Relaxed surfaces of Zr4V3CrAs4 (Pmmm)

Miller indices refer to the conventional cell with roughly a = 3.8 Å, b = 3.7 Å, c = 14.2 Å. A slab's termination, or an adsorbate's site, needn't be the most stable one. Unless it was free, the lattice is the bulk crystal's, which may come from another functional.

A (001) slab (4 As, 1 Cr, 3 V and 4 Zr atoms, net moment 1.6 μB), relaxed in r2SCAN with the first 4 atoms held:
12
Lattice="3.7196 0 0 0 3.8376 0 0 0 27.0237" pbc="T T F"
As 0 0 11.768
Zr 1.86 1.919 12.444
Zr 0 0 14.593
As 1.86 1.919 15.252
Zr 1.86 1.919 7.769
As 0 0 8.07
Cr 1.86 0 10.013
V 0 1.919 9.97
V 1.86 0 17.042
V 0 1.919 17.038
As 1.86 1.919 18.922
Zr 0 0 19.24

A (112) slab (20 As, 5 Cr, 15 V and 20 Zr atoms, net moment 3.9 μB), relaxed in r2SCAN:
60
Lattice="5.3444 0 0 -0.167 15.1459 0 0 0 26.2296" pbc="T T F"
As 5.223 3.607 7.423
As 5.184 11.171 7.435
Zr 2.549 4.122 7.907
Zr 2.511 11.683 7.899
Cr 3.928 1.432 8.13
V 1.155 1.413 8.214
V 1.112 8.994 8.237
V 3.9 9.013 8.214
As 2.554 6.806 8.474
As 2.453 14.367 8.47
Zr 5.23 6.165 8.592
Zr 5.113 13.726 8.579
As 2.586 2.62 10.066
As 2.56 10.197 10.075
Zr 5.257 3.283 10.253
Zr -0.117 10.855 10.259
V 3.93 0.438 10.569
Cr 1.28 0.467 10.569
V 1.282 8.021 10.601
V 3.929 8.027 10.574
Zr 2.605 5.293 10.966
Zr 2.525 12.86 10.961
As -0.064 5.885 11.247
As 5.195 13.471 11.244
As 5.324 1.668 12.486
As -0.059 9.256 12.5
Zr 2.646 2.313 12.759
Zr 2.613 9.89 12.766
V 1.294 7.102 13.115
V 3.967 7.102 13.115
V 1.211 14.675 13.115
Cr 3.883 14.675 13.115
Zr -0.024 4.314 13.463
Zr -0.058 11.891 13.471
As 2.648 4.948 13.73
As 2.609 12.536 13.743
As 2.739 0.733 14.986
As 2.653 8.319 14.983
Zr 0.063 1.344 15.268
Zr -0.016 8.911 15.264
V 1.307 6.183 15.629
V 4.004 6.176 15.656
Cr 1.309 13.737 15.66
V 4.003 13.766 15.66
Zr 2.706 3.349 15.971
Zr 2.676 10.921 15.976
As 0.029 4.007 16.154
As 0.002 11.584 16.164
Zr 2.703 8.039 17.638
Zr 2.82 0.478 17.65
As 0.035 7.398 17.756
As -0.031 14.983 17.76
V 1.477 5.21 17.993
V 4.034 5.191 18.015
V 1.434 12.791 18.015
Cr 4.005 12.772 18.1
Zr 0.078 2.521 18.331
Zr 0.04 10.082 18.323
As 2.749 3.033 18.795
As 2.711 10.597 18.807

A (111) slab (32 As, 8 Cr, 24 V and 32 Zr atoms, net moment 5.1 μB), relaxed in r2SCAN:
96
Lattice="5.3444 0 0 -0.167 28.8442 0 0 0 25.4988" pbc="T T F"
Cr 1.464 0.203 7.499
As 2.654 23.612 7.726
As 0.039 9.317 7.797
V 3.895 0.125 7.858
Zr -0.016 24.185 8.118
Zr 2.711 9.882 8.196
As -0.034 26.905 8.194
As 2.665 12.601 8.423
Zr 2.63 26.328 8.427
Zr -0.017 11.99 8.561
As 0.109 1.942 8.92
V 1.33 7.3 8.946
V 4.118 7.308 8.935
V 1.369 21.634 8.919
V 3.934 21.633 8.902
As 2.642 16.24 9.089
Zr 2.775 2.412 9.326
Zr -0.04 16.767 9.43
As 2.757 5.179 9.511
As -0.019 19.517 9.544
Zr 0.09 4.574 9.746
Zr 2.651 18.918 9.797
V 1.328 28.597 9.936
Cr 1.345 14.192 10.03
V 3.923 14.168 10.168
Cr 4.098 28.547 10.248
As -0.024 23.128 10.534
As 2.747 8.757 10.586
Zr 0.074 9.452 10.636
Zr 2.644 23.822 10.562
Zr -0.062 25.891 10.925
Zr 2.738 11.497 11.029
As 2.601 26.575 11.09
As 0.068 12.197 11.194
V 1.44 6.697 11.437
V 4.085 6.699 11.415
V 1.298 21.083 11.425
V 4.004 21.087 11.403
As 2.75 1.249 11.726
Zr 0.081 1.952 11.819
As 0.049 15.662 11.822
Zr 2.713 16.376 11.911
Zr 2.76 4.045 12.191
Zr 0.011 18.465 12.252
As 0.087 4.697 12.421
As 2.682 19.122 12.469
V 1.57 13.719 12.642
Cr 1.122 28.119 12.568
Cr 4.222 13.664 12.931
V 3.775 28.063 12.857
As 2.662 22.661 13.029
As 0.08 8.241 13.078
Zr -0.011 23.317 13.247
Zr 2.752 8.893 13.308
Zr 2.631 25.406 13.588
Zr 0.086 10.987 13.68
As -0.049 26.12 13.677
As 2.761 11.689 13.773
V 1.427 6.239 14.083
V 4.071 6.242 14.061
V 1.341 20.696 14.096
V 4.046 20.7 14.073
As 0.099 0.741 14.305
As 2.743 15.207 14.409
Zr 2.773 1.441 14.47
Zr 0.062 15.891 14.574
Zr 0.093 3.487 14.863
As 2.764 4.181 14.913
Zr 2.7 17.961 14.937
As 0.024 18.654 14.965
Cr 1.247 13.235 15.25
V 1.421 27.615 15.331
Cr 3.999 27.591 15.469
V 4.017 13.185 15.562
Zr 2.694 22.865 15.702
Zr 0.077 8.364 15.753
As 2.754 7.759 15.988
As 0.019 22.265 15.955
Zr 0.04 25.015 16.068
Zr 2.736 10.526 16.173
As 2.702 25.543 16.41
V 1.393 5.63 16.564
V 4.181 5.638 16.553
As 0.058 10.996 16.579
V 1.41 20.15 16.597
V 3.975 20.148 16.58
Zr 0.184 0.948 16.937
As 2.846 0.337 17.076
Zr 2.714 15.455 17.072
Zr 2.8 3.056 17.303
As 0.034 14.877 17.305
Zr 0.016 17.597 17.381
V 1.616 12.813 17.641
As 0.128 3.621 17.702
As 2.69 18.17 17.773
Cr 4.047 12.735 18

A (110) slab (16 As, 4 Cr, 12 V and 16 Zr atoms, net moment 4 μB), relaxed in r2SCAN with the first 24 atoms held:
48
Lattice="5.3444 0 0 0 14.1726 0 0 0 24.3481" pbc="T T F"
V 1.378 0 10.171
Cr 4.05 0 10.171
V 1.378 7.086 10.171
V 4.05 7.086 10.171
As 2.756 1.796 11.506
Zr 0.083 2.472 11.506
Zr 2.756 4.621 11.506
As 0.083 5.279 11.506
As 0.083 8.893 11.506
Zr 2.756 9.552 11.506
Zr 0.083 11.7 11.506
As 2.756 12.377 11.506
Cr 1.461 0 12.842
V 4.134 0 12.842
V 1.461 7.086 12.842
V 4.134 7.086 12.842
As 0.167 1.796 14.177
Zr 2.839 2.472 14.177
Zr 0.167 4.621 14.177
As 2.839 5.279 14.177
As 2.839 8.893 14.177
Zr 0.167 9.552 14.177
Zr 2.839 11.7 14.177
As 0.167 12.377 14.177
Cr 1.304 0 7.612
V 3.998 7.086 7.684
V 3.738 0 7.769
V 1.054 7.086 7.762
As 5.327 1.925 8.651
As 2.641 5.171 8.664
As 2.641 9.002 8.664
As 5.327 12.247 8.651
Zr 2.652 2.462 8.93
Zr 5.315 4.637 8.943
Zr 5.315 9.536 8.943
Zr 2.652 11.71 8.93
V 1.61 0 15.576
Cr 4.204 0 15.638
V 1.494 7.086 15.584
V 4.225 7.086 15.573
Zr 0.242 2.475 16.707
Zr 2.863 4.65 16.714
Zr 2.863 9.522 16.714
Zr 0.242 11.697 16.707
As 2.904 1.895 16.949
As 0.191 5.218 16.943
As 0.191 8.955 16.943
As 2.904 12.278 16.949
